Relaxed structures from a DFT study of the Σ83 (735)[11-2] symmetric tilt grain boundary in rock-salt TiC

They can include metastable forms and reference structures, such as a clean host or a free molecule. Learned potentials proposed many of the starting structures, and made any amorphous part.

One form of the boundary (50 C and 50 Ti atoms), relaxed in r2SCAN:
100
Lattice="5.3002 0 0 -0.8834 8.0478 0 0 0 24.4867" pbc="T T T"
Ti 0.871 6.21 0.106
C -0.009 1.446 0.355
Ti 3.532 4.759 0.561
C 1.755 8.041 0.831
Ti 0.867 3.291 1.013
C 4.407 6.593 1.309
Ti 3.527 1.833 1.528
C 1.756 5.129 1.798
Ti 0.884 0.354 1.983
C 4.395 3.679 2.244
Ti 2.626 6.973 2.477
C 1.774 2.232 2.757
Ti -0.046 5.52 2.941
C 4.406 0.776 3.256
Ti 2.6 4.125 3.3
Ti 0.056 2.593 3.728
C 0.878 7.37 3.749
C 3.504 5.91 4.16
Ti 2.646 1.06 4.365
C 0.866 4.348 4.688
Ti 4.357 7.739 4.812
Ti 1.765 6.167 5.424
C 1.031 1.952 5.681
C 0.518 3.297 5.722
Ti 4.384 4.943 5.692
C 3.624 0.183 6.178
Ti 1.699 0.425 6.921
C 0.111 6.53 6.855
C 2.82 5.128 6.955
Ti 4.563 1.928 7.118
C 3.595 0.098 7.671
Ti 1.844 3.438 7.663
Ti 4.377 4.871 8.297
C 0.859 1.558 8.377
Ti 1.796 6.251 8.538
C 3.561 3.004 8.736
Ti 4.398 7.789 9.133
C 0.918 4.455 9.215
Ti 2.654 1.169 9.518
C 3.532 5.935 9.737
Ti 0.013 2.62 10.011
C 0.891 7.363 10.179
Ti 2.655 4.054 10.512
C 4.425 0.767 10.674
Ti 0.027 5.548 10.968
C 1.786 2.231 11.157
Ti 2.642 6.989 11.425
C 4.423 3.687 11.649
Ti 0.899 0.392 11.903
C 1.779 5.146 12.104
Ti 3.546 1.838 12.349
C 4.425 6.602 12.598
Ti 0.885 3.289 12.805
C 2.662 0.007 13.074
Ti 3.55 4.757 13.257
C 0.01 1.455 13.552
Ti 0.889 6.215 13.772
C 2.661 2.919 14.041
Ti 3.532 7.694 14.227
C 0.021 4.369 14.487
Ti 1.791 1.075 14.72
C 2.643 5.816 15
Ti 4.463 2.528 15.184
Ti 1.817 3.923 15.543
C 0.011 7.272 15.5
C 3.539 0.678 15.993
Ti 4.361 5.455 15.971
C 0.913 2.138 16.403
Ti 1.771 6.988 16.608
C 3.551 3.699 16.931
Ti 0.059 0.308 17.056
Ti 2.652 1.881 17.668
Ti 0.033 3.104 17.935
C 3.386 6.096 17.925
C 3.898 4.751 17.965
C 0.793 7.865 18.421
C 4.306 1.518 19.098
C 1.596 2.92 19.198
Ti 2.718 7.623 19.164
Ti -0.146 6.12 19.361
Ti 2.572 4.61 19.906
C 0.821 7.95 19.915
Ti 0.04 3.177 20.54
C 3.558 6.489 20.621
Ti 2.621 1.797 20.781
C 0.856 5.044 20.98
Ti 0.018 0.259 21.377
C 3.499 3.593 21.459
Ti 1.763 6.879 21.761
C 0.884 2.113 21.981
Ti 4.403 5.428 22.254
C 3.525 0.685 22.423
Ti 1.761 3.993 22.755
C -0.008 7.28 22.917
Ti 4.39 2.5 23.211
C 2.631 5.817 23.4
Ti 1.775 1.059 23.668
C -0.007 4.361 23.892
Ti 3.518 7.656 24.146
C 2.637 2.902 24.348

One form of the boundary (54 C and 54 Ti atoms), relaxed in r2SCAN:
108
Lattice="5.3002 0 0 -0.8834 8.0478 0 0 0 26.1245" pbc="T T T"
Ti 3.78 5.828 0.136
C 2.904 1.066 0.384
Ti 1.138 4.374 0.591
C -0.634 7.658 0.863
Ti 3.776 2.908 1.061
C 2.016 6.215 1.335
Ti 1.134 1.454 1.56
C 4.665 4.75 1.811
Ti 2.898 8.034 2.003
C 1.997 3.302 2.291
Ti 0.241 6.607 2.506
C 4.687 1.839 2.784
Ti 2.87 5.138 2.966
C 2.011 0.38 3.239
Ti 0.221 3.738 3.323
C 3.801 6.969 3.764
Ti 2.928 2.204 3.856
C 1.105 5.51 4.245
Ti 0.238 0.73 4.392
C 3.759 4.077 4.663
Ti 2.08 7.367 4.818
Ti 4.598 5.795 5.377
C 3.751 1.206 5.528
C 1.379 2.321 5.635
Ti 1.978 4.54 5.818
C 2.343 1.231 5.99
Ti 4.763 2.942 6.022
C 2.585 6.491 6.785
C 0.268 4.511 7.107
Ti 0.641 7.491 7.191
Ti 4.1 0.742 7.592
C -0.213 5.66 7.732
Ti 1.496 2.345 7.984
C 2.427 6.992 8.139
C 0.605 0.519 8.617
Ti 4.182 3.788 8.614
Ti 1.5 5.239 9.026
C 3.262 1.939 9.086
Ti 4.188 6.653 9.47
C 0.623 3.381 9.651
Ti 2.408 0.092 9.919
C 3.271 4.854 10.104
Ti 5.045 1.545 10.387
C 0.647 6.292 10.586
Ti 2.387 2.993 10.842
C 3.283 7.75 11.056
Ti -0.248 4.446 11.356
C 1.513 1.152 11.518
Ti 2.408 5.918 11.81
C 4.166 2.608 12.016
Ti -0.249 7.371 12.263
C 1.516 4.066 12.498
Ti 3.284 0.775 12.731
C 4.168 5.524 12.965
Ti 0.637 2.22 13.198
C 1.513 6.982 13.446
Ti 3.279 3.674 13.653
C 5.051 0.39 13.925
Ti 0.641 5.14 14.123
C 2.401 1.833 14.397
Ti 3.283 6.594 14.622
C -0.248 3.298 14.873
Ti 1.519 0.014 15.065
C 2.419 4.746 15.353
Ti 4.176 1.441 15.568
C -0.27 6.209 15.846
Ti 1.547 2.91 16.028
C 2.406 7.668 16.301
Ti 4.196 4.309 16.385
C 0.616 1.079 16.826
Ti 1.489 5.844 16.919
C 3.312 2.538 17.307
Ti 4.179 7.318 17.454
C 0.658 3.971 17.725
Ti 2.337 0.681 17.881
Ti -0.182 2.253 18.44
C 0.665 6.842 18.59
C 3.038 5.727 18.697
Ti 2.438 3.508 18.881
Ti -0.347 5.106 19.084
C 2.074 6.816 19.053
C 1.832 1.557 19.847
C 4.149 3.537 20.17
Ti 3.776 0.557 20.254
Ti 0.317 7.306 20.654
C 4.63 2.388 20.794
Ti 2.921 5.702 21.047
C 1.99 1.056 21.201
Ti 0.235 4.26 21.677
C 3.812 7.529 21.679
Ti 2.917 2.809 22.088
C 1.154 6.109 22.149
Ti 0.228 1.395 22.532
C 3.794 4.667 22.713
Ti 2.009 7.956 22.981
C 1.146 3.194 23.166
Ti -0.628 6.503 23.45
C 3.77 1.755 23.648
Ti 2.029 5.054 23.904
C 1.134 0.298 24.118
Ti 4.665 3.602 24.418
C 2.904 6.896 24.58
Ti 2.009 2.13 24.873
C 0.251 5.44 25.078
Ti 4.666 0.677 25.325
C 2.9 3.981 25.56
Ti 1.133 7.273 25.793
C 0.249 2.524 26.027

One form of the boundary (50 C and 50 Ti atoms), relaxed in r2SCAN:
100
Lattice="5.3002 0 0 -0.8834 8.0478 0 0 0 24.4133" pbc="T T T"
Ti 0.313 6.042 0.086
C 4.729 1.303 0.335
Ti 2.965 4.596 0.545
C 1.192 7.885 0.799
Ti 0.303 3.141 1.006
C 3.845 6.426 1.295
Ti 2.963 1.692 1.465
C 1.195 4.966 1.781
Ti 0.311 0.212 1.958
C 3.846 3.509 2.271
Ti 2.068 6.813 2.425
C 1.185 2.089 2.743
Ti -0.58 5.35 2.916
C 3.836 0.621 3.191
Ti 2.047 3.943 3.324
C 0.332 7.228 3.692
Ti 4.694 2.464 3.831
Ti 2.115 1.026 4.176
C 2.923 5.742 4.174
C 0.331 4.245 4.708
Ti 3.848 7.525 4.707
Ti 1.117 6.087 5.306
C 3.201 2.498 5.595
Ti 3.847 4.652 5.645
C 0.542 3.97 6.144
C -0.682 6.598 6.602
C 3.557 7.678 6.729
Ti 2.414 0.613 6.765
Ti 4.893 2.158 7.067
C 0.586 6.85 7.297
Ti 2.223 3.421 7.53
C 4.091 0.293 7.902
Ti -0.226 4.993 8.11
C 1.411 1.705 8.206
C 4.084 3.175 8.647
Ti 2.295 6.457 8.59
Ti -0.308 7.916 9.069
C 1.471 4.604 9.162
Ti 3.22 1.329 9.487
C 4.096 6.067 9.649
Ti 0.561 2.765 9.95
C 1.463 7.509 10.166
Ti 3.22 4.224 10.39
C 4.995 0.94 10.643
Ti 0.571 5.676 10.905
C 2.331 2.396 11.109
Ti 3.227 7.136 11.378
C -0.309 3.842 11.578
Ti 1.459 0.556 11.839
C 2.34 5.293 12.057
Ti 4.104 2.005 12.292
C -0.312 6.745 12.542
Ti 1.452 3.452 12.752
C 3.225 0.162 13.005
Ti 4.114 4.907 13.212
C 0.572 1.622 13.502
Ti 1.454 6.356 13.672
C 3.222 3.082 13.988
Ti 4.106 7.836 14.165
C 0.571 4.539 14.477
Ti 2.348 1.235 14.631
C 3.232 5.959 14.95
Ti 4.997 2.698 15.122
C 0.581 7.426 15.397
Ti 2.37 4.104 15.531
C 4.085 0.82 15.898
Ti -0.277 5.584 16.038
C 1.494 2.306 16.381
Ti 2.302 7.021 16.382
Ti 0.569 0.523 16.914
C 4.086 3.802 16.915
Ti 3.3 1.961 17.512
C 1.216 5.549 17.801
Ti 0.569 3.396 17.852
C 3.875 4.078 18.351
C 5.099 1.449 18.808
C 0.86 0.37 18.936
Ti 2.003 7.435 18.971
Ti -0.477 5.89 19.274
C 3.831 1.197 19.504
Ti 2.194 4.626 19.737
C 0.326 7.755 20.108
Ti 4.643 3.055 20.317
C 3.006 6.343 20.413
Ti 2.122 1.591 20.796
C 0.333 4.873 20.853
Ti 4.725 0.131 21.275
C 2.946 3.444 21.369
Ti 1.196 6.719 21.694
C 0.321 1.981 21.855
Ti 3.856 5.283 22.157
C 2.954 0.539 22.372
Ti 1.197 3.824 22.597
C -0.578 7.107 22.85
Ti 3.846 2.372 23.112
C 2.086 5.651 23.315
Ti 1.19 0.912 23.585
C 4.726 4.206 23.785
Ti 2.958 7.492 24.045
C 2.077 2.755 24.264

One form of the boundary (108 C and 108 Ti atoms), relaxed in r2SCAN:
216
Lattice="10.6003 0 0 -0.8834 8.0478 0 0 0 26.2437" pbc="T T T"
Ti 3.717 5.928 0.153
Ti 9.018 5.922 0.16
C 2.839 1.161 0.396
C 8.137 1.166 0.397
Ti 1.071 4.474 0.623
Ti 6.371 4.471 0.614
C -0.7 7.761 0.868
C 4.601 7.755 0.883
Ti 3.714 3.008 1.08
Ti 9.018 3.015 1.098
C 1.954 6.309 1.355
C 7.25 6.311 1.355
Ti 1.071 1.547 1.548
Ti 6.369 1.552 1.58
C 4.601 4.847 1.834
C 9.888 4.861 1.819
Ti 3.723 0.089 2.022
Ti 9.009 0.087 2.014
C 1.958 3.407 2.277
C 7.237 3.396 2.319
Ti 0.18 6.694 2.526
Ti 5.482 6.701 2.533
C 4.635 1.93 2.802
C 9.899 1.931 2.767
Ti 2.817 5.244 2.98
Ti 8.113 5.222 2.977
C 1.948 0.488 3.274
C 7.243 0.469 3.265
Ti 0.192 3.807 3.416
Ti 5.448 3.831 3.354
Ti 2.848 2.327 3.844
C 3.745 7.052 3.792
C 9.03 7.082 3.759
Ti 8.153 2.303 3.905
Ti 0.136 0.887 4.331
C 1.041 5.647 4.265
C 6.35 5.6 4.282
Ti 5.488 0.811 4.416
C 3.698 4.152 4.711
C 8.976 4.187 4.702
Ti 2.032 7.455 4.827
Ti 7.334 7.458 4.835
C 1.047 2.783 4.989
Ti 4.508 5.853 5.437
Ti 9.799 5.919 5.371
C 3.7 1.244 5.609
C 9.016 1.329 5.585
C 6.635 2.362 5.677
Ti 7.225 4.612 5.828
Ti 1.848 4.643 5.867
C 7.605 1.275 6.029
Ti 4.723 2.974 6.064
Ti 9.986 3.132 6.137
C 1.377 2.132 6.169
C 2.421 1.059 6.31
C 2.679 6.453 6.81
C 7.99 6.575 6.768
C 5.559 4.519 7.158
C 0.106 5.04 7.262
Ti 0.707 7.248 7.256
Ti 6.018 7.438 7.259
Ti 9.511 0.672 7.592
Ti 4.139 0.657 7.666
C 5.121 5.631 7.841
Ti 6.849 2.287 8.037
Ti 1.593 2.114 8.2
C 2.494 6.876 8.202
C 7.803 6.912 8.189
C 0.666 0.339 8.726
C 5.976 0.449 8.69
Ti 4.248 3.704 8.708
Ti 9.573 3.691 8.691
C 8.634 1.868 9.128
Ti 1.56 5.107 9.067
Ti 6.858 5.163 9.11
C 3.366 1.823 9.213
Ti 4.252 6.573 9.553
Ti 9.497 6.616 9.593
C 0.691 3.278 9.71
C 5.985 3.297 9.715
Ti 7.769 0.027 9.955
Ti 1.581 7.996 10.012
C 8.648 4.76 10.149
C 3.329 4.753 10.188
Ti 5.115 1.449 10.461
Ti 10.409 1.439 10.477
C 0.702 6.171 10.629
C 6.013 6.204 10.662
Ti 2.466 2.891 10.943
Ti 7.753 2.893 10.918
C 8.649 7.647 11.115
C 3.346 7.652 11.139
Ti -0.184 4.354 11.432
Ti 5.117 4.355 11.436
C 1.579 1.046 11.6
C 6.884 1.063 11.589
Ti 2.47 5.81 11.885
Ti 7.755 5.819 11.894
C 4.231 2.512 12.102
C 9.528 2.509 12.084
Ti 5.116 7.275 12.336
Ti -0.181 7.269 12.356
C 1.581 3.967 12.572
C 6.884 3.969 12.562
Ti 3.353 0.672 12.813
Ti 8.645 0.683 12.809
C 4.229 5.427 13.043
C 9.532 5.423 13.041
Ti 0.699 2.126 13.282
Ti 6 2.119 13.275
C 1.58 6.882 13.518
C 6.878 6.887 13.518
Ti 3.346 3.577 13.736
Ti 8.646 3.573 13.745
C 5.116 0.293 14.005
C 10.417 0.287 13.99
Ti 0.699 5.033 14.219
Ti 6.003 5.039 14.202
C 2.467 1.737 14.477
C 7.763 1.739 14.476
Ti 3.348 6.495 14.702
Ti 8.646 6.5 14.67
C -0.171 3.186 14.941
C 5.116 3.201 14.956
Ti 0.708 7.961 15.136
Ti 5.994 7.959 15.144
C 7.759 4.641 15.399
C 2.48 4.651 15.441
Ti 9.537 1.354 15.648
Ti 4.235 1.347 15.655
C -0.182 6.117 15.888
C 5.082 6.118 15.924
Ti 1.604 2.826 16.099
Ti 6.9 2.804 16.102
C 2.474 7.579 16.387
C 7.769 7.56 16.396
Ti 4.269 4.216 16.476
Ti 9.525 4.24 16.538
C 0.687 0.966 16.881
C 5.972 0.996 16.914
Ti 1.564 5.745 17.027
Ti 6.869 5.721 16.966
C 3.367 2.448 17.404
C 8.676 2.401 17.386
Ti 4.229 7.237 17.538
Ti 9.581 7.161 17.453
C 0.741 3.861 17.823
C 6.019 3.896 17.833
Ti 7.685 0.593 17.949
Ti 2.383 0.59 17.957
C 8.67 5.265 18.111
Ti -0.082 2.128 18.493
Ti 5.209 2.195 18.559
C 0.701 6.719 18.707
C 6.017 6.804 18.731
C 3.082 5.686 18.799
Ti 2.492 3.435 18.95
Ti 7.869 3.404 18.989
Ti 4.994 5.073 19.186
C 2.112 6.773 19.151
Ti -0.269 4.916 19.259
C 8.34 5.915 19.291
C 7.296 6.989 19.432
C 1.727 1.473 19.89
C 7.038 1.595 19.932
C 4.158 3.529 20.28
Ti 3.699 0.61 20.381
Ti 9.01 0.8 20.377
C 9.611 3.007 20.384
Ti 0.206 7.376 20.713
Ti 5.578 7.391 20.788
C 4.596 2.417 20.963
Ti 2.868 5.761 21.159
C 1.914 1.136 21.311
C 7.223 1.172 21.324
Ti 8.124 5.934 21.322
Ti 5.469 4.343 21.83
Ti 0.144 4.357 21.813
C 3.741 7.599 21.812
C 9.051 7.709 21.847
Ti 2.859 2.885 22.232
Ti 8.157 2.941 22.189
C 1.083 6.18 22.25
C 6.351 6.225 22.335
Ti 0.22 1.432 22.715
Ti 5.465 1.475 22.675
C 3.732 4.751 22.837
C 9.026 4.77 22.832
Ti 8.136 0.052 23.134
Ti 1.948 8.021 23.077
C 1.069 3.288 23.27
C 6.388 3.295 23.31
Ti -0.692 6.609 23.598
Ti 4.602 6.599 23.583
C 3.704 1.844 23.784
C 9.015 1.877 23.751
Ti 1.964 5.155 24.04
Ti 7.251 5.157 24.065
C 1.068 0.4 24.237
C 6.371 0.396 24.261
Ti 4.6 3.693 24.558
Ti 9.901 3.694 24.554
C 2.833 6.985 24.711
C 8.138 7.001 24.722
Ti 1.962 2.229 25.016
Ti 7.246 2.237 25.007
C 0.189 5.539 25.206
C 5.486 5.536 25.224
Ti 4.601 0.773 25.458
Ti 9.898 0.778 25.478
C 2.833 4.078 25.683
C 8.135 4.081 25.693
Ti 1.072 7.365 25.931
Ti 6.364 7.375 25.935
C 0.185 2.625 26.163
C 5.488 2.621 26.165

One form of the boundary (50 C and 50 Ti atoms), relaxed in r2SCAN:
100
Lattice="5.3002 0 0 -0.8834 8.0478 0 0 0 24.2701" pbc="T T T"
Ti 3.603 6.026 0.071
C 2.715 1.263 0.341
Ti 0.945 4.567 0.546
C -0.809 7.862 0.798
Ti 3.604 3.111 1.055
C 1.836 6.398 1.276
Ti 0.955 1.64 1.489
C 4.466 4.951 1.781
Ti 3.61 0.212 1.977
C 1.852 3.492 2.278
Ti 0.028 6.765 2.448
C 4.481 2.033 2.705
Ti 2.681 5.401 2.82
C 1.861 0.58 3.213
Ti 0.095 3.839 3.362
C 3.576 7.169 3.688
Ti 2.694 2.417 3.877
C 0.94 5.733 4.127
Ti 0.179 0.938 4.264
Ti 1.78 7.468 4.786
C 0.885 2.879 5.076
C 3.737 3.837 5.214
C 4.746 2.763 5.429
Ti 4.433 6.146 5.414
Ti 1.813 4.693 5.618
C 0.956 0.096 6.137
Ti 4.273 0.67 6.671
C 2.774 6.698 6.79
C 0.193 5.327 6.895
Ti 1.627 2.08 7.042
Ti 4.4 3.665 7.508
C 0.817 0.276 7.583
C 3.383 1.763 8.115
Ti 1.69 5.076 8.193
Ti 4.365 6.44 8.409
C 0.806 3.18 8.635
Ti 1.688 7.965 8.986
C 3.5 4.643 9.131
Ti -0.079 1.339 9.365
C 0.816 6.126 9.633
Ti 2.579 2.811 9.872
C 3.458 7.557 10.054
Ti -0.072 4.237 10.383
C 1.697 0.949 10.532
Ti 2.592 5.727 10.856
C 4.347 2.416 11.026
Ti -0.08 7.173 11.295
C 1.701 3.868 11.515
Ti 3.474 0.577 11.754
C 4.346 5.33 11.995
Ti 0.814 2.022 12.206
C 1.702 6.785 12.476
Ti 3.472 3.481 12.681
C 5.226 0.186 12.933
Ti 0.813 4.937 13.19
C 2.581 1.649 13.411
Ti 3.462 6.408 13.624
C -0.049 3.096 13.916
Ti 0.807 7.836 14.112
C 2.565 4.556 14.413
Ti 4.389 1.283 14.583
C -0.064 6.015 14.84
Ti 1.735 2.647 14.955
C 2.555 7.468 15.348
Ti 4.322 4.209 15.497
C 0.841 0.879 15.823
Ti 1.723 5.63 16.012
C 3.477 2.315 16.262
Ti 4.238 7.11 16.399
Ti 2.636 0.58 16.921
C 3.531 5.169 17.211
C 0.68 4.211 17.349
Ti -0.016 1.902 17.549
C -0.329 5.285 17.564
Ti 2.604 3.355 17.753
C 3.46 7.952 18.272
Ti 0.144 7.377 18.806
C 1.643 1.35 18.925
C 4.223 2.721 19.03
Ti 2.79 5.968 19.177
Ti 0.017 4.383 19.643
C 3.6 7.772 19.718
C 1.034 6.285 20.25
Ti 2.727 2.972 20.328
Ti 0.052 1.608 20.544
C 3.611 4.868 20.77
Ti 2.729 0.083 21.122
C 0.917 3.405 21.266
Ti 4.496 6.709 21.5
C 3.6 1.921 21.768
Ti 1.838 5.237 22.007
C 0.959 0.491 22.189
Ti 4.488 3.811 22.518
C 2.72 7.099 22.667
Ti 1.825 2.32 22.991
C 0.07 5.632 23.161
Ti 4.497 0.875 23.43
C 2.716 4.18 23.65
Ti 0.942 7.47 23.889
C 0.071 2.718 24.13

The cleaved cell (54 C and 54 Ti atoms, net moment 2.3 μB), relaxed in r2SCAN:
108
Lattice="5.3002 0 0 -0.8834 8.0478 0 0 0 39.1245" pbc="T T F"
Ti 0.695 7.294 6.885
C 0.695 4.081 6.964
C 0.165 5.308 7.048
Ti 4.094 0.745 7.364
Ti 1.432 2.336 7.833
C 2.377 7.087 7.945
C 0.577 0.453 8.274
Ti 4.248 3.775 8.315
C 3.266 1.98 8.747
Ti 1.531 5.28 8.77
Ti 4.113 6.714 9.212
C 0.611 3.365 9.42
Ti 2.365 0.086 9.671
C 3.294 4.849 9.775
Ti 5.04 1.545 10.152
C 0.631 6.304 10.311
Ti 2.384 3.008 10.589
C 3.269 7.754 10.776
Ti -0.255 4.465 11.067
C 1.498 1.165 11.252
Ti 2.383 5.92 11.553
C 4.154 2.609 11.739
Ti -0.268 7.367 12.006
C 1.514 4.075 12.221
Ti 3.271 0.782 12.467
C 4.155 5.531 12.689
Ti 0.624 2.229 12.937
C 1.502 6.985 13.172
Ti 3.271 3.679 13.379
C 5.04 0.394 13.657
Ti 0.629 5.143 13.855
C 2.39 1.837 14.127
Ti 3.271 6.598 14.353
C -0.258 3.303 14.597
Ti 1.506 0.019 14.795
C 2.407 4.752 15.082
Ti 4.164 1.447 15.297
C -0.282 6.214 15.575
Ti 1.537 2.916 15.753
C 2.394 7.673 16.029
Ti 4.184 4.316 16.114
C 0.604 1.084 16.556
Ti 1.479 5.849 16.645
C 3.301 2.542 17.035
Ti 4.168 7.323 17.182
C 0.645 3.976 17.454
Ti 2.327 0.686 17.606
Ti -0.191 2.258 18.165
C 0.654 6.847 18.32
C 3.025 5.73 18.423
Ti 2.429 3.512 18.606
Ti -0.358 5.111 18.811
C 2.064 6.822 18.779
C 1.821 1.563 19.574
C 4.138 3.541 19.897
Ti 3.763 0.565 19.982
Ti 0.305 7.314 20.382
C 4.621 2.394 20.523
Ti 2.91 5.711 20.777
C 1.978 1.063 20.929
Ti 0.221 4.265 21.407
C 3.799 7.535 21.406
Ti 2.902 2.816 21.813
C 1.142 6.115 21.871
Ti 0.215 1.402 22.261
C 3.782 4.673 22.44
Ti 1.994 7.964 22.709
C 1.132 3.2 22.894
Ti -0.643 6.509 23.177
C 3.757 1.76 23.376
Ti 2.016 5.059 23.637
C 1.12 0.302 23.844
Ti 4.651 3.606 24.144
C 2.892 6.9 24.308
Ti 1.997 2.137 24.594
C 0.24 5.446 24.805
Ti 4.649 0.678 25.046
C 2.888 3.987 25.28
Ti 1.116 7.278 25.518
C 0.238 2.528 25.759
Ti 3.774 5.835 25.988
C 2.886 1.066 26.238
Ti 1.126 4.378 26.44
C -0.647 7.663 26.718
Ti 3.767 2.911 26.898
C 2.006 6.224 27.197
Ti 1.111 1.453 27.383
C 4.666 4.757 27.664
Ti 2.876 8.038 27.849
C 1.995 3.312 28.132
Ti 0.258 6.627 28.367
C 4.661 1.829 28.614
Ti 2.884 5.119 28.767
C 1.971 0.39 29.162
Ti 0.226 3.749 29.207
Ti 2.901 2.205 29.644
C 3.784 6.997 29.639
C 1.136 5.505 30.099
Ti 0.163 0.844 30.17
C 3.827 4.082 30.472
Ti 2.143 7.275 30.789
Ti 4.594 5.837 31.123
C 1.216 2.401 31.45
C 3.629 1.274 31.487
Ti 2.136 4.435 31.581
C 2.554 2.15 31.874
Ti 4.579 2.918 32.017
C 2.966 6.076 32.239

The cleaved cell (54 C and 54 Ti atoms, net moment 4.9 μB), relaxed in r2SCAN:
108
Lattice="5.3002 0 0 -0.8834 8.0478 0 0 0 39.1245" pbc="T T F"
Ti 0.659 7.327 6.553
Ti 4.1 0.746 6.967
Ti 1.481 2.24 7.436
C 2.374 7.016 7.506
C 0.597 0.444 7.943
Ti 4.162 3.731 7.914
C 3.256 1.943 8.422
Ti 1.524 5.27 8.416
Ti 4.11 6.711 8.827
C 0.602 3.389 8.88
Ti 2.356 0.078 9.296
C 3.273 4.828 9.389
Ti 5.026 1.52 9.741
C 0.623 6.281 9.926
Ti 2.386 2.981 10.203
C 3.264 7.74 10.394
Ti -0.265 4.452 10.678
C 1.493 1.152 10.864
Ti 2.379 5.91 11.169
C 4.147 2.603 11.342
Ti -0.277 7.357 11.62
C 1.5 4.058 11.822
Ti 3.265 0.769 12.081
C 4.151 5.514 12.291
Ti 0.615 2.219 12.533
C 1.494 6.972 12.785
Ti 3.263 3.664 12.987
C 5.033 0.382 13.264
Ti 0.621 5.13 13.462
C 2.384 1.826 13.735
Ti 3.265 6.584 13.962
C -0.265 3.29 14.206
Ti 1.5 0.007 14.403
C 2.4 4.738 14.688
Ti 4.157 1.435 14.903
C -0.288 6.201 15.182
Ti 1.528 2.904 15.357
C 2.388 7.661 15.636
Ti 4.177 4.304 15.72
C 0.597 1.072 16.164
Ti 1.472 5.837 16.253
C 3.294 2.53 16.644
Ti 4.161 7.31 16.786
C 0.639 3.964 17.061
Ti 2.32 0.675 17.213
Ti -0.197 2.247 17.772
C 0.65 6.835 17.928
C 3.021 5.719 18.029
Ti 2.422 3.502 18.212
Ti -0.362 5.1 18.418
C 2.061 6.811 18.385
C 1.813 1.55 19.179
C 4.129 3.532 19.505
Ti 3.757 0.557 19.589
Ti 0.299 7.304 19.989
C 4.616 2.385 20.13
Ti 2.905 5.7 20.383
C 1.973 1.054 20.536
Ti 0.216 4.257 21.014
C 3.794 7.526 21.012
Ti 2.898 2.808 21.422
C 1.137 6.107 21.479
Ti 0.211 1.395 21.867
C 3.778 4.666 22.047
Ti 1.988 7.955 22.314
C 1.127 3.192 22.501
Ti -0.647 6.5 22.785
C 3.753 1.752 22.982
Ti 2.013 5.053 23.244
C 1.116 0.294 23.452
Ti 4.647 3.6 23.752
C 2.888 6.893 23.914
Ti 1.993 2.129 24.202
C 0.236 5.438 24.412
Ti 4.646 0.671 24.651
C 2.884 3.981 24.888
Ti 1.113 7.269 25.127
C 0.235 2.522 25.362
Ti 3.768 5.827 25.602
C 2.884 1.06 25.842
Ti 1.125 4.373 26.047
C -0.652 7.654 26.328
Ti 3.766 2.907 26.507
C 2.003 6.215 26.8
Ti 1.108 1.442 26.99
C 4.657 4.751 27.271
Ti 2.873 8.032 27.452
C 1.995 3.306 27.733
Ti 0.251 6.612 27.983
C 4.665 1.827 28.221
Ti 2.88 5.124 28.409
C 1.981 0.376 28.742
Ti 0.232 3.739 28.802
Ti 2.902 2.195 29.241
C 3.759 6.996 29.282
C 1.108 5.504 29.651
Ti 0.148 0.846 29.807
C 3.869 4.105 30.12
Ti 2.096 7.338 30.309
Ti 4.641 5.777 30.83
C 1.27 2.359 30.904
C 3.674 1.259 31.084
Ti 2.039 4.305 31.16
C 2.607 2.109 31.432
Ti 4.698 3.026 31.69
C 2.49 6.192 32.111
C 0.365 4.767 32.494
C 1.348 5.694 32.572
